Relaxed surfaces of PbTiO3 (Fd-3m)

Miller indices refer to the conventional cell with roughly a = 10.3 Å. A slab's termination, or an adsorbate's site, needn't be the most stable one. Unless it was free, the lattice is the bulk crystal's, which may come from another functional.

A (311) slab (48 O, 16 Pb and 16 Ti atoms), relaxed in r2SCAN with the first 31 atoms held:
80
Lattice="7.247 0 0 -3.6235 12.0177 0 0 0 28.0577" pbc="T T F"
O 5.435 4.052 11.887
Ti 0 0 11.985
Ti 3.623 0 11.985
Ti -1.812 6.009 11.985
Pb 1.812 6.009 11.985
O -1.812 7.965 12.084
O -0.379 10.175 12.533
O 4.002 10.175 12.533
O 1.812 11.7 12.659
O -0.379 5.805 13.306
O 4.002 5.805 13.306
Pb 0 3.278 13.53
Pb 3.623 3.278 13.53
Ti -1.812 9.286 13.53
Pb 1.812 9.286 13.53
O 0.379 0.75 13.755
O 3.245 0.75 13.755
O 1.812 6.873 14.401
O -0.379 8.397 14.527
O 4.002 8.397 14.527
O -1.812 10.607 14.977
Ti 1.812 0.546 15.075
Pb 5.435 0.546 15.075
Ti 0 6.555 15.075
Ti 3.623 6.555 15.075
O 1.812 2.503 15.174
O 0.379 4.713 15.623
O 3.245 4.713 15.623
O -1.812 6.237 15.749
O 0.379 0.343 16.396
O 3.245 0.343 16.396
Pb 4.104 2.642 7.363
O 1.205 10.787 7.781
O 5.388 5.985 8.226
Pb 3.147 11.956 8.173
O 2.609 1.134 8.309
O 1.715 5.843 8.692
Ti -0.226 11.494 8.704
O 5.389 1.592 8.782
O -1.387 10.088 8.884
Ti -0.184 5.534 9.008
Ti 3.67 5.882 9.001
O 3.822 3.896 9.135
O 3.511 8.036 9.212
O -0.436 3.83 9.395
Pb 1.505 9.119 9.53
O 3.187 10.778 10.13
Pb 1.96 2.41 10.176
O 0.559 11.409 10.274
Ti 5.463 2.738 10.414
Pb -2.515 9.259 10.451
O -0.379 6.277 10.622
O 3.947 5.991 10.735
O 6.735 1.667 11.172
O 1.77 0.256 11.325
O 3.961 1.897 11.279
Pb -0.088 9.807 16.443
Ti 1.753 3.862 16.556
Pb 5.376 4.105 16.716
Pb 3.812 9.413 16.813
O 3.193 7.261 16.877
O 0.221 7.304 16.961
O 0.443 2.766 17.611
O 3.362 2.809 17.757
O 1.953 5.185 17.978
Ti 0.157 1.041 18.05
Ti 3.536 0.964 18.073
Ti 1.637 7.13 18.079
O 1.955 9.124 18.283
O 5.46 0.847 18.369
O 5.119 5.08 18.714
O -0.058 11.116 18.815
Pb -1.346 7.108 18.852
O 3.763 11.181 18.919
O 1.887 1.072 19.083
Ti 1.862 10.796 19.276
Pb 3.185 4.218 19.529
O 0.726 6.953 19.616
Pb -1.756 11.205 20.316
O 1.798 10.656 20.912
